Relaxed point defects in Nd3Fe3Sc2O12 (Ia-3d)

Each is one defect in a periodic cell, named by the atoms that it adds and removes. Nearby atoms may have rearranged, and its site needn't be the most stable one. Unless it was free, the lattice is the bulk crystal's, which may come from another functional.

One interstitial O atom (Fe12Nd12O49Sc8), relaxed in r2SCAN+U with the lattice free:
81
Lattice="-6.392 -6.4116 -6.4081 6.4231 -6.4146 -6.4363 6.395 -6.4244 6.418" pbc="T T T"
O -0.392 -12.122 -10.872
Nd 1.599 -12.834 -9.657
Sc 3.213 -9.63 -9.651
O 1.261 -10.346 -9.281
O 3.586 -14.101 -8.998
Fe 0.014 -9.655 -8.038
O 3.908 -9.985 -7.705
O 1.951 -12.474 -7.193
O 5.709 -14.804 -6.836
O -0.703 -10.904 -6.815
O 0.703 -8.388 -6.811
Nd 3.27 -14.446 -6.607
Fe 3.189 -11.23 -6.466
Fe -3.223 -8.048 -6.439
Nd 3.19 -8.034 -6.435
Sc -0.004 -6.429 -6.42
Sc 6.369 -6.423 -6.422
O 5.685 -8.394 -6.056
O 4.508 -12.404 -5.885
O -4.466 -6.811 -5.722
O 1.939 -6.052 -5.703
O 3.863 -16.367 -5.174
O 2.483 -10.027 -5.179
O -2.502 -9.268 -5.177
Nd 6.403 -16.033 -4.834
Fe 6.381 -9.662 -4.835
Nd -0.028 -9.636 -4.832
O 6.731 -13.564 -4.464
O 0.296 -12.082 -4.453
O -0.389 -7.149 -4.475
O 2.874 -13.517 -4.431
O 3.572 -7.703 -3.95
O -2.843 -5.17 -3.929
O 5.141 -10.382 -3.593
O 7.629 -8.933 -3.615
O 1.253 -3.99 -3.597
O 2.609 -14.239 -3.177
Nd 4.772 -12.864 -3.154
Fe 7.972 -12.853 -3.228
Sc 3.202 -9.638 -3.225
Nd 1.577 -6.474 -3.208
Fe 4.812 -6.489 -3.218
Fe -1.607 -6.412 -3.235
Sc 3.233 -3.402 -3.183
Fe 1.487 -12.647 -3.111
O 5.147 -15.391 -2.854
O -1.283 -10.348 -2.828
O 1.233 -8.943 -2.849
O 9.204 -14.102 -2.525
O 3.578 -5.266 -2.472
O 2.81 -11.527 -2.415
O 6.77 -12.14 -1.958
O 6.036 -7.171 -1.965
O -0.376 -5.716 -1.985
Fe -0.014 -9.653 -1.615
Nd 6.394 -9.646 -1.614
Nd -0.001 -3.214 -1.614
O 8.884 -10.037 -1.308
O 3.919 -9.253 -1.261
O 2.48 -2.934 -1.23
O 4.437 -13.238 -0.71
O 10.806 -12.462 -0.7
O 1.942 -6.825 -0.718
O 0.678 -10.893 -0.364
Nd 3.187 -11.24 0.012
Fe 9.562 -11.232 -0.002
Fe 3.198 -8.045 -0.009
Sc -0.01 -6.416 -0.01
Sc 6.415 -6.45 0
Nd 3.186 -4.86 0.018
O 5.679 -10.899 0.371
O 7.122 -8.408 0.369
O 0.702 -4.476 0.375
O 4.45 -6.828 0.71
O 2.468 -9.259 1.246
Fe 6.413 -9.655 1.598
O 2.775 -5.194 2.475
O 5.152 -8.941 2.823
Nd 4.739 -6.442 3.203
Sc 3.158 -3.241 3.164
O 6.661 -7.081 4.486
